Relaxed structures from a DFT study of Al substituting for Si at the Σ5 (210)[001] symmetric tilt grain boundary in fluorite NiSi2

They can include metastable forms and reference structures, such as a clean host or a free molecule. Learned potentials proposed many of the starting structures, and made any amorphous part.

A slab (AlNi84Si167), relaxed in r2SCAN with the first 42 atoms held:
252
Lattice="10.7722 0 0 5.3861 12.0437 0 0 0 38.74" pbc="T T F"
Si 4.012 5.509 17.195
Si 6.872 5.541 17.186
Si 9.374 5.605 17.165
Si 12.158 5.59 17.237
Si 12.091 11.531 17.195
Si 6.681 11.626 17.165
Si 9.465 11.612 17.237
Si 14.951 11.562 17.186
Ni 5.518 3.776 17.561
Ni 10.69 3.77 17.592
Ni 7.997 9.792 17.592
Ni 13.597 9.798 17.561
Si 9.658 1.778 18.172
Si 6.965 7.8 18.172
Si 6.601 1.78 18.279
Si 3.908 7.803 18.279
Si 2.777 2.06 18.673
Si 10.856 8.082 18.673
Si 12.164 4.05 19.293
Si 4.039 4.059 19.288
Ni 2.717 5.968 19.281
Si 9.471 10.072 19.293
Si 12.118 10.081 19.288
Ni 10.796 11.989 19.281
Si 9.286 4.133 19.361
Si 6.593 10.155 19.361
Si 6.804 3.947 19.474
Si 14.883 9.969 19.474
Ni 10.624 0.05 19.753
Ni 7.931 6.073 19.753
Si 1.223 1.742 20.458
Si 4.324 1.721 20.476
Ni 6.716 1.801 20.549
Si 9.167 1.834 20.487
Si 12.403 7.743 20.476
Ni 4.023 7.823 20.549
Si 9.302 7.764 20.458
Si 6.474 7.856 20.487
Ni 10.736 3.636 21.116
Ni 8.043 9.658 21.116
Ni 5.267 3.76 21.173
Ni 13.346 9.782 21.173
Si 9.452 1.652 6.47
Si 6.805 7.85 6.513
Si 9.219 8.024 6.748
Si 0.989 2.169 6.831
Ni 8.064 6.042 7.108
Ni 5.435 11.994 7.141
Al 9.681 4.117 7.41
Si 6.655 4.217 7.545
Si 6.985 10.196 7.482
Si 4.118 4.156 7.632
Si 12.181 10.198 7.637
Si 14.702 10.237 7.567
Ni 9.446 10.118 7.692
Ni 12.369 4.2 7.75
Ni 7.997 2.333 8.149
Ni 2.883 2.227 8.188
Ni 10.966 8.289 8.206
Ni 5.315 8.421 8.161
Si 4.129 0.354 8.541
Si 6.669 0.494 8.587
Si 12.21 6.416 8.565
Si 4.002 6.54 8.607
Si 9.524 6.529 8.745
Si 1.44 0.543 8.791
Si 9.4 0.57 8.775
Si 6.686 6.608 8.764
Ni 5.389 4.846 9.507
Ni 10.787 4.781 9.508
Ni 8.065 10.801 9.526
Ni 13.466 10.868 9.523
Si 1.417 3.007 9.837
Si 9.482 9.024 9.835
Si 4.086 2.987 9.943
Si 6.731 3.009 9.895
Si 9.411 2.981 9.886
Si 6.716 9.008 9.898
Si 14.805 9.042 9.923
Si 12.17 9.019 9.96
Ni 5.41 1.17 10.513
Ni 8.105 7.225 10.541
Ni 13.501 7.197 10.518
Ni 10.8 1.205 10.562
Si 4.041 5.434 11.184
Si 6.766 5.441 11.173
Si 9.433 5.421 11.154
Si 12.161 5.433 11.162
Si 6.735 11.448 11.181
Si 9.461 11.45 11.161
Si 12.114 11.462 11.189
Si 14.844 11.462 11.189
Ni 8.083 3.612 11.746
Ni 2.723 3.621 11.787
Ni 5.396 9.631 11.758
Ni 10.799 9.645 11.787
Si 1.363 1.839 12.326
Si 4.068 1.803 12.296
Si 6.744 1.802 12.296
Si 9.444 1.831 12.316
Si 4.059 7.821 12.302
Si 6.756 7.843 12.317
Si 12.145 7.825 12.296
Si 9.439 7.858 12.313
Ni 2.718 0.042 12.966
Ni 8.094 0.038 12.977
Ni 5.404 6.053 12.973
Ni 10.792 6.063 12.957
Si 6.74 4.245 13.521
Si 9.45 4.261 13.515
Si 6.763 10.282 13.522
Si 14.816 10.271 13.527
Si 4.059 4.246 13.579
Si 12.134 4.257 13.565
Si 9.442 10.277 13.567
Si 12.137 10.271 13.581
Ni 5.41 2.418 14.08
Ni 10.775 2.453 14.102
Ni 13.488 8.44 14.077
Ni 8.085 8.471 14.101
Si 1.376 0.693 14.749
Si 9.43 0.667 14.744
Si 6.737 6.687 14.743
Si 9.457 6.711 14.747
Si 6.757 0.647 14.755
Si 4.04 0.672 14.78
Si 4.065 6.667 14.752
Si 12.116 6.694 14.777
Ni 8.096 4.904 15.273
Ni 5.404 10.926 15.275
Ni 2.703 4.898 15.367
Ni 10.783 10.918 15.37
Si 4.079 3.054 15.94
Si 6.773 3.056 15.857
Si 9.421 3.099 15.859
Si 4.079 9.078 15.857
Si 6.729 9.119 15.858
Si 12.159 9.075 15.942
Si 12.105 3.089 15.954
Si 9.412 9.108 15.954
Ni 2.686 1.306 16.555
Ni 8.096 1.273 16.565
Ni 5.403 7.295 16.563
Ni 10.767 7.326 16.555
Si 12.157 5.449 21.507
Si 4.002 5.647 21.488
Si 9.463 11.471 21.507
Si 12.081 11.669 21.488
Si 9.384 5.472 21.585
Si 6.691 11.493 21.585
Si 6.712 5.464 21.666
Si 14.79 11.486 21.666
Ni 2.715 1.216 22.196
Ni 10.794 7.238 22.196
Ni 8.157 1.23 22.425
Ni 5.464 7.251 22.425
Si 1.355 3.012 22.842
Si 6.722 3.006 22.783
Si 9.434 9.034 22.843
Si 14.801 9.027 22.783
Si 4.015 3.034 22.876
Si 9.463 3.028 22.934
Si 6.77 9.049 22.934
Si 12.094 9.055 22.876
Ni 8.104 4.833 23.442
Ni 2.671 4.868 23.364
Ni 5.411 10.855 23.442
Ni 10.751 10.89 23.364
Si 1.388 0.597 24.016
Si 4.037 0.621 24.007
Si 9.467 6.619 24.016
Si 12.116 6.643 24.006
Si 6.736 0.592 24.078
Si 9.473 0.593 24.11
Si 4.043 6.614 24.078
Si 6.779 6.614 24.11
Ni 5.386 2.396 24.643
Ni 13.465 8.418 24.643
Ni 10.85 2.39 24.691
Ni 8.157 8.412 24.691
Si 4.048 4.215 25.195
Si 6.738 4.183 25.232
Si 9.46 4.193 25.241
Si 12.159 4.221 25.221
Si 6.767 10.215 25.241
Si 9.466 10.243 25.221
Si 12.127 10.236 25.195
Si 14.817 10.204 25.232
Ni 10.802 6.006 25.79
Ni 8.109 12.028 25.79
Ni 5.392 5.98 25.869
Ni 13.471 12.002 25.869
Si 4.071 1.771 26.445
Si 12.15 7.793 26.445
Si 1.394 1.759 26.468
Si 6.736 1.778 26.458
Si 9.442 1.758 26.452
Si 4.043 7.8 26.458
Si 6.749 7.78 26.452
Si 9.473 7.781 26.468
Ni 2.745 3.579 27.003
Ni 8.095 3.553 27.009
Ni 5.402 9.575 27.009
Ni 10.824 9.601 27.003
Si 9.422 5.383 27.587
Si 12.161 5.388 27.581
Si 6.729 11.405 27.587
Si 9.468 11.41 27.581
Si 6.747 5.341 27.677
Si 4.067 5.365 27.678
Si 12.147 11.387 27.678
Si 14.826 11.363 27.677
Ni 10.783 1.123 28.191
Ni 5.408 1.161 28.22
Ni 8.09 7.144 28.191
Ni 13.487 7.183 28.22
Si 1.335 2.939 28.802
Si 9.415 8.96 28.802
Si 4.05 2.946 28.889
Si 9.45 2.915 28.852
Si 6.757 8.937 28.852
Si 12.129 8.968 28.889
Si 6.769 2.969 28.96
Si 4.076 8.991 28.96
Ni 10.786 4.754 29.221
Ni 8.093 10.776 29.221
Ni 5.401 4.745 29.411
Ni 13.48 10.767 29.411
Si 3.983 0.492 29.995
Si 6.824 0.532 30.021
Si 12.062 6.514 29.995
Si 4.131 6.553 30.021
Si 9.497 0.493 30.105
Si 6.804 6.515 30.105
Si 1.237 0.385 30.211
Si 9.316 6.407 30.211
Ni 2.58 2.256 30.549
Ni 10.659 8.277 30.549
Ni 8.192 2.325 30.626
Ni 5.498 8.347 30.626
Si 9.595 4.102 31.179
Si 12.041 4.117 31.16
Si 6.902 10.124 31.179
Si 9.348 10.138 31.161
Si 4.046 4.042 31.253
Si 12.125 10.064 31.253
Ni 2.699 5.905 31.625
Ni 10.778 11.928 31.625
Si 6.527 1.874 32.074
Si 3.835 7.894 32.075
Si 4.154 1.777 32.236
Si 12.234 7.799 32.236

A slab (AlNi84Si167), relaxed in r2SCAN with the first 42 atoms held:
252
Lattice="10.7722 0 0 5.3861 12.0437 0 0 0 38.74" pbc="T T F"
Si 4.012 5.509 17.195
Si 6.872 5.541 17.186
Si 9.374 5.605 17.165
Si 12.158 5.59 17.237
Si 12.091 11.531 17.195
Si 6.681 11.626 17.165
Si 9.465 11.612 17.237
Si 14.951 11.562 17.186
Ni 5.518 3.776 17.561
Ni 10.69 3.77 17.592
Ni 7.997 9.792 17.592
Ni 13.597 9.798 17.561
Si 9.658 1.778 18.172
Si 6.965 7.8 18.172
Si 6.601 1.78 18.279
Si 3.908 7.803 18.279
Si 2.777 2.06 18.673
Si 10.856 8.082 18.673
Si 12.164 4.05 19.293
Si 4.039 4.059 19.288
Ni 2.717 5.968 19.281
Si 9.471 10.072 19.293
Si 12.118 10.081 19.288
Ni 10.796 11.989 19.281
Si 9.286 4.133 19.361
Si 6.593 10.155 19.361
Si 6.804 3.947 19.474
Si 14.883 9.969 19.474
Ni 10.624 0.05 19.753
Ni 7.931 6.073 19.753
Si 1.223 1.742 20.458
Si 4.324 1.721 20.476
Ni 6.716 1.801 20.549
Si 9.167 1.834 20.487
Si 12.403 7.743 20.476
Ni 4.023 7.823 20.549
Si 9.302 7.764 20.458
Si 6.474 7.856 20.487
Ni 10.736 3.636 21.116
Ni 8.043 9.658 21.116
Ni 5.267 3.76 21.173
Ni 13.346 9.782 21.173
Si 9.501 1.738 6.484
Si 6.793 7.717 6.5
Si 1.065 2.131 6.825
Si 9.161 8.074 6.769
Ni 8.143 5.946 7.13
Ni 5.455 12.006 7.127
Si 9.722 4.123 7.47
Si 6.642 4.181 7.547
Si 7.055 10.198 7.475
Si 14.701 10.234 7.538
Si 4.143 4.09 7.625
Si 12.166 10.21 7.631
Ni 12.315 4.199 7.743
Ni 9.479 10.162 7.684
Ni 8.045 2.364 8.143
Ni 5.406 8.492 8.116
Ni 2.895 2.235 8.202
Ni 10.928 8.307 8.211
Si 4.154 0.373 8.544
Al 3.983 6.553 8.526
Si 6.699 0.519 8.593
Si 12.158 6.439 8.621
Si 1.45 0.539 8.795
Si 9.417 0.563 8.76
Si 6.701 6.591 8.755
Si 9.521 6.565 8.788
Ni 5.419 4.822 9.503
Ni 10.755 4.773 9.506
Ni 8.092 10.82 9.533
Ni 13.475 10.864 9.504
Si 1.424 3.015 9.844
Si 6.755 3.003 9.902
Si 9.414 2.98 9.897
Si 4.048 9.016 9.868
Si 6.739 9.025 9.896
Si 9.482 9.04 9.856
Si 4.101 2.996 9.953
Si 12.164 9.028 9.958
Ni 5.432 1.175 10.512
Ni 13.468 7.217 10.537
Ni 10.799 1.213 10.555
Ni 8.106 7.233 10.552
Si 4.042 5.449 11.152
Si 6.765 5.443 11.177
Si 9.427 5.425 11.173
Si 12.157 5.431 11.153
Si 6.738 11.453 11.176
Si 9.475 11.466 11.17
Si 12.129 11.457 11.184
Si 14.844 11.463 11.178
Ni 5.394 9.636 11.739
Ni 2.725 3.627 11.784
Ni 8.092 3.612 11.754
Ni 10.798 9.655 11.796
Si 1.364 1.846 12.322
Si 4.074 1.808 12.293
Si 6.753 1.803 12.3
Si 9.45 1.827 12.322
Si 4.051 7.829 12.294
Si 6.747 7.849 12.312
Si 12.141 7.837 12.311
Si 9.444 7.863 12.32
Ni 8.098 0.037 12.976
Ni 2.717 0.051 12.964
Ni 5.399 6.06 12.968
Ni 10.796 6.063 12.959
Si 6.736 4.253 13.52
Si 9.456 4.262 13.521
Si 6.761 10.285 13.514
Si 14.819 10.268 13.519
Si 4.059 4.255 13.572
Si 12.137 4.257 13.566
Si 9.439 10.284 13.569
Si 12.141 10.271 13.584
Ni 5.411 2.422 14.077
Ni 10.778 2.453 14.105
Ni 13.493 8.445 14.088
Ni 8.083 8.474 14.098
Si 9.432 0.666 14.745
Si 6.735 6.688 14.74
Si 9.454 6.713 14.747
Si 6.759 0.649 14.753
Si 1.378 0.694 14.751
Si 4.04 0.677 14.78
Si 4.066 6.669 14.75
Si 12.12 6.696 14.776
Ni 8.095 4.905 15.272
Ni 5.406 10.926 15.27
Ni 2.705 4.9 15.368
Ni 10.782 10.922 15.369
Si 4.08 3.056 15.938
Si 6.773 3.057 15.856
Si 9.42 3.099 15.859
Si 4.083 9.079 15.86
Si 6.729 9.12 15.857
Si 12.159 9.078 15.943
Si 12.108 3.09 15.955
Si 9.413 9.111 15.953
Ni 2.689 1.306 16.556
Ni 8.096 1.273 16.565
Ni 5.404 7.294 16.564
Ni 10.767 7.328 16.553
Si 12.157 5.448 21.507
Si 4.002 5.647 21.487
Si 9.464 11.471 21.507
Si 12.081 11.669 21.487
Si 9.384 5.471 21.585
Si 6.691 11.493 21.585
Si 6.712 5.463 21.666
Si 14.791 11.485 21.666
Ni 2.716 1.215 22.197
Ni 10.795 7.237 22.196
Ni 8.157 1.228 22.425
Ni 5.464 7.25 22.425
Si 1.356 3.011 22.842
Si 6.722 3.005 22.782
Si 9.435 9.033 22.842
Si 14.801 9.027 22.783
Si 4.016 3.032 22.877
Si 9.463 3.026 22.934
Si 6.771 9.048 22.934
Si 12.095 9.054 22.877
Ni 8.105 4.831 23.442
Ni 2.672 4.867 23.364
Ni 5.412 10.853 23.442
Ni 10.752 10.888 23.364
Si 1.389 0.596 24.017
Si 4.038 0.619 24.006
Si 9.468 6.617 24.016
Si 12.117 6.641 24.006
Si 6.737 0.59 24.079
Si 9.473 0.591 24.11
Si 4.044 6.612 24.079
Si 6.78 6.613 24.109
Ni 5.387 2.394 24.643
Ni 13.466 8.416 24.644
Ni 10.851 2.388 24.691
Ni 8.158 8.41 24.691
Si 4.049 4.213 25.195
Si 6.74 4.18 25.232
Si 9.461 4.191 25.241
Si 12.161 4.218 25.221
Si 6.768 10.213 25.241
Si 9.468 10.24 25.221
Si 12.128 10.234 25.195
Si 14.819 10.202 25.232
Ni 10.803 6.003 25.79
Ni 8.11 12.025 25.79
Ni 5.393 5.978 25.869
Ni 13.472 11.999 25.869
Si 4.073 1.768 26.446
Si 12.152 7.79 26.446
Si 1.395 1.756 26.468
Si 6.737 1.776 26.458
Si 9.444 1.755 26.452
Si 4.044 7.797 26.458
Si 6.751 7.777 26.452
Si 9.474 7.778 26.468
Ni 8.096 3.55 27.009
Ni 2.747 3.576 27.003
Ni 5.403 9.572 27.009
Ni 10.826 9.598 27.004
Si 9.424 5.38 27.587
Si 12.163 5.385 27.581
Si 6.731 11.402 27.587
Si 9.47 11.407 27.581
Si 6.749 5.338 27.678
Si 4.069 5.362 27.678
Si 12.148 11.384 27.678
Si 14.828 11.36 27.678
Ni 10.785 1.119 28.191
Ni 5.409 1.158 28.22
Ni 8.092 7.141 28.191
Ni 13.488 7.18 28.22
Si 1.337 2.935 28.802
Si 9.416 8.957 28.802
Si 4.051 2.943 28.889
Si 9.451 2.912 28.853
Si 6.758 8.934 28.853
Si 12.131 8.964 28.889
Si 6.771 2.966 28.96
Si 4.078 8.988 28.96
Ni 10.788 4.75 29.221
Ni 8.095 10.772 29.221
Ni 5.402 4.741 29.411
Ni 13.481 10.763 29.411
Si 3.985 0.489 29.996
Si 6.826 0.528 30.021
Si 12.064 6.511 29.996
Si 4.133 6.55 30.021
Si 9.499 0.489 30.105
Si 6.806 6.511 30.105
Si 1.239 0.381 30.212
Si 9.318 6.403 30.212
Ni 2.582 2.252 30.549
Ni 10.661 8.274 30.549
Ni 8.193 2.322 30.627
Ni 5.5 8.344 30.627
Si 9.597 4.099 31.179
Si 12.043 4.113 31.161
Si 6.904 10.12 31.179
Si 9.35 10.135 31.161
Si 4.048 4.038 31.254
Si 12.127 10.06 31.254
Ni 2.701 5.902 31.626
Ni 10.78 11.923 31.626
Si 6.529 1.87 32.075
Si 3.836 7.892 32.075
Si 4.156 1.773 32.237
Si 12.235 7.795 32.237

A slab (AlNi84Si167), relaxed in r2SCAN with the first 42 atoms held:
252
Lattice="10.7722 0 0 5.3861 12.0437 0 0 0 38.74" pbc="T T F"
Si 4.012 5.509 17.195
Si 6.872 5.541 17.186
Si 9.374 5.605 17.165
Si 12.158 5.59 17.237
Si 12.091 11.531 17.195
Si 6.681 11.626 17.165
Si 9.465 11.612 17.237
Si 14.951 11.562 17.186
Ni 5.518 3.776 17.561
Ni 10.69 3.77 17.592
Ni 7.997 9.792 17.592
Ni 13.597 9.798 17.561
Si 9.658 1.778 18.172
Si 6.965 7.8 18.172
Si 6.601 1.78 18.279
Si 3.908 7.803 18.279
Si 2.777 2.06 18.673
Si 10.856 8.082 18.673
Si 12.164 4.05 19.293
Si 4.039 4.059 19.288
Ni 2.717 5.968 19.281
Si 9.471 10.072 19.293
Si 12.118 10.081 19.288
Ni 10.796 11.989 19.281
Si 9.286 4.133 19.361
Si 6.593 10.155 19.361
Si 6.804 3.947 19.474
Si 14.883 9.969 19.474
Ni 10.624 0.05 19.753
Ni 7.931 6.073 19.753
Si 1.223 1.742 20.458
Si 4.324 1.721 20.476
Ni 6.716 1.801 20.549
Si 9.167 1.834 20.487
Si 12.403 7.743 20.476
Ni 4.023 7.823 20.549
Si 9.302 7.764 20.458
Si 6.474 7.856 20.487
Ni 10.736 3.636 21.116
Ni 8.043 9.658 21.116
Ni 5.267 3.76 21.173
Ni 13.346 9.782 21.173
Si 9.394 1.754 6.473
Si 9.545 7.607 6.479
Si 7.226 8.02 6.735
Si 0.981 2.164 6.796
Ni 10.757 0.058 7.111
Ni 8.227 5.834 7.062
Si 9.756 4.063 7.456
Ni 8.882 9.563 7.477
Si 6.744 10.304 7.508
Si 6.578 4.179 7.567
Si 12.291 10.163 7.575
Si 14.755 10.263 7.554
Si 4.061 4.182 7.667
Ni 12.264 4.207 7.709
Ni 10.966 8.316 8.137
Ni 5.376 8.464 8.13
Ni 2.826 2.284 8.202
Ni 7.955 2.34 8.156
Si 6.627 0.449 8.514
Si 4.123 0.484 8.632
Si 12.232 6.442 8.561
Si 4.028 6.58 8.644
Al 6.73 6.532 8.746
Si 1.415 0.579 8.768
Si 9.359 0.587 8.777
Si 9.484 6.588 8.795
Ni 8.097 10.841 9.428
Ni 5.327 4.802 9.544
Ni 10.758 4.793 9.491
Ni 13.481 10.851 9.515
Si 9.463 9.021 9.753
Si 1.401 3.031 9.866
Si 6.71 3.022 9.912
Si 9.388 2.989 9.877
Si 4.054 9.02 9.902
Si 6.758 9.016 9.902
Si 12.147 9.021 9.924
Si 4.067 2.946 9.96
Ni 5.435 1.168 10.542
Ni 10.789 1.218 10.549
Ni 13.474 7.209 10.519
Ni 8.132 7.25 10.612
Si 6.748 11.444 11.132
Si 9.46 11.446 11.127
Si 6.753 5.449 11.174
Si 9.438 5.434 11.171
Si 12.148 5.43 11.154
Si 4.02 5.45 11.202
Si 12.126 11.449 11.183
Si 14.841 11.465 11.181
Ni 8.093 3.621 11.744
Ni 5.402 9.64 11.745
Ni 2.716 3.616 11.797
Ni 10.783 9.648 11.765
Si 1.35 1.836 12.321
Si 4.071 1.802 12.31
Si 6.76 1.805 12.305
Si 9.44 1.829 12.317
Si 4.054 7.834 12.291
Si 12.133 7.836 12.291
Si 6.757 7.852 12.335
Si 9.456 7.866 12.349
Ni 2.712 0.038 12.937
Ni 8.096 0.034 12.98
Ni 5.396 6.066 12.981
Ni 10.811 6.057 12.97
Si 6.738 4.256 13.514
Si 9.456 4.263 13.517
Si 6.761 10.281 13.513
Si 14.823 10.271 13.521
Si 4.057 4.249 13.585
Si 12.136 4.25 13.576
Si 9.437 10.276 13.557
Si 12.133 10.271 13.566
Ni 5.416 2.425 14.082
Ni 10.77 2.447 14.105
Ni 13.485 8.447 14.072
Ni 8.085 8.478 14.122
Si 1.377 0.686 14.74
Si 9.428 0.661 14.746
Si 6.735 6.692 14.746
Si 9.459 6.712 14.747
Si 6.759 0.648 14.756
Si 4.039 0.672 14.765
Si 4.059 6.672 14.756
Si 12.126 6.695 14.782
Ni 8.095 4.905 15.27
Ni 5.407 10.924 15.274
Ni 2.705 4.895 15.376
Ni 10.782 10.921 15.36
Si 4.083 3.054 15.942
Si 6.774 3.058 15.857
Si 9.418 3.099 15.859
Si 4.078 9.079 15.853
Si 6.727 9.12 15.864
Si 12.158 9.079 15.937
Si 12.103 3.086 15.955
Si 9.416 9.115 15.96
Ni 2.69 1.304 16.548
Ni 8.097 1.273 16.567
Ni 5.399 7.295 16.567
Ni 10.768 7.328 16.555
Si 12.157 5.449 21.507
Si 4.002 5.647 21.487
Si 9.464 11.47 21.507
Si 12.081 11.669 21.488
Si 9.384 5.472 21.585
Si 6.69 11.493 21.585
Si 6.712 5.464 21.666
Si 14.791 11.486 21.666
Ni 2.716 1.215 22.196
Ni 10.795 7.237 22.196
Ni 8.157 1.229 22.425
Ni 5.464 7.251 22.425
Si 1.355 3.011 22.843
Si 6.722 3.005 22.782
Si 9.434 9.033 22.843
Si 14.801 9.027 22.782
Si 4.015 3.033 22.876
Si 9.463 3.027 22.934
Si 6.77 9.049 22.934
Si 12.095 9.055 22.877
Ni 8.104 4.832 23.442
Ni 2.672 4.867 23.364
Ni 5.411 10.854 23.442
Ni 10.751 10.889 23.364
Si 1.388 0.597 24.016
Si 4.037 0.62 24.006
Si 9.468 6.618 24.016
Si 12.117 6.642 24.006
Si 6.736 0.592 24.078
Si 9.473 0.592 24.11
Si 4.043 6.613 24.079
Si 6.78 6.614 24.11
Ni 5.386 2.395 24.643
Ni 13.466 8.417 24.643
Ni 10.85 2.389 24.691
Ni 8.157 8.411 24.691
Si 4.048 4.214 25.195
Si 6.739 4.182 25.232
Si 9.46 4.192 25.241
Si 12.16 4.22 25.221
Si 6.767 10.214 25.241
Si 9.467 10.242 25.221
Si 12.127 10.236 25.195
Si 14.818 10.204 25.232
Ni 10.802 6.005 25.79
Ni 8.11 12.027 25.79
Ni 5.392 5.979 25.869
Ni 13.471 12.001 25.869
Si 4.072 1.77 26.445
Si 12.151 7.792 26.445
Si 1.394 1.758 26.468
Si 6.736 1.777 26.458
Si 9.443 1.757 26.452
Si 4.043 7.799 26.458
Si 6.75 7.779 26.452
Si 9.473 7.78 26.468
Ni 2.746 3.578 27.004
Ni 8.095 3.551 27.009
Ni 5.402 9.573 27.009
Ni 10.825 9.6 27.004
Si 9.423 5.382 27.587
Si 12.162 5.387 27.581
Si 6.73 11.404 27.587
Si 9.469 11.409 27.581
Si 6.748 5.34 27.678
Si 4.068 5.364 27.678
Si 12.147 11.386 27.678
Si 14.827 11.362 27.678
Ni 10.784 1.121 28.191
Ni 5.408 1.16 28.22
Ni 8.091 7.143 28.191
Ni 13.487 7.182 28.22
Si 1.336 2.937 28.802
Si 9.415 8.959 28.802
Si 4.051 2.945 28.889
Si 9.451 2.914 28.853
Si 6.758 8.935 28.853
Si 12.13 8.966 28.889
Si 6.77 2.968 28.96
Si 4.077 8.99 28.96
Ni 10.787 4.752 29.221
Ni 8.094 10.774 29.221
Ni 5.401 4.743 29.411
Ni 13.48 10.765 29.411
Si 3.984 0.491 29.995
Si 6.825 0.53 30.021
Si 12.063 6.513 29.996
Si 4.132 6.552 30.021
Si 9.498 0.492 30.105
Si 6.804 6.513 30.105
Si 1.238 0.383 30.211
Si 9.317 6.405 30.212
Ni 2.58 2.254 30.549
Ni 10.66 8.276 30.549
Ni 8.192 2.324 30.627
Ni 5.499 8.346 30.627
Si 9.596 4.101 31.179
Si 12.042 4.115 31.161
Si 6.903 10.123 31.179
Si 9.349 10.137 31.161
Si 4.047 4.04 31.254
Si 12.126 10.063 31.254
Ni 2.7 5.904 31.626
Ni 10.779 11.926 31.626
Si 6.527 1.873 32.074
Si 3.835 7.894 32.075
Si 4.154 1.775 32.237
Si 12.234 7.797 32.237
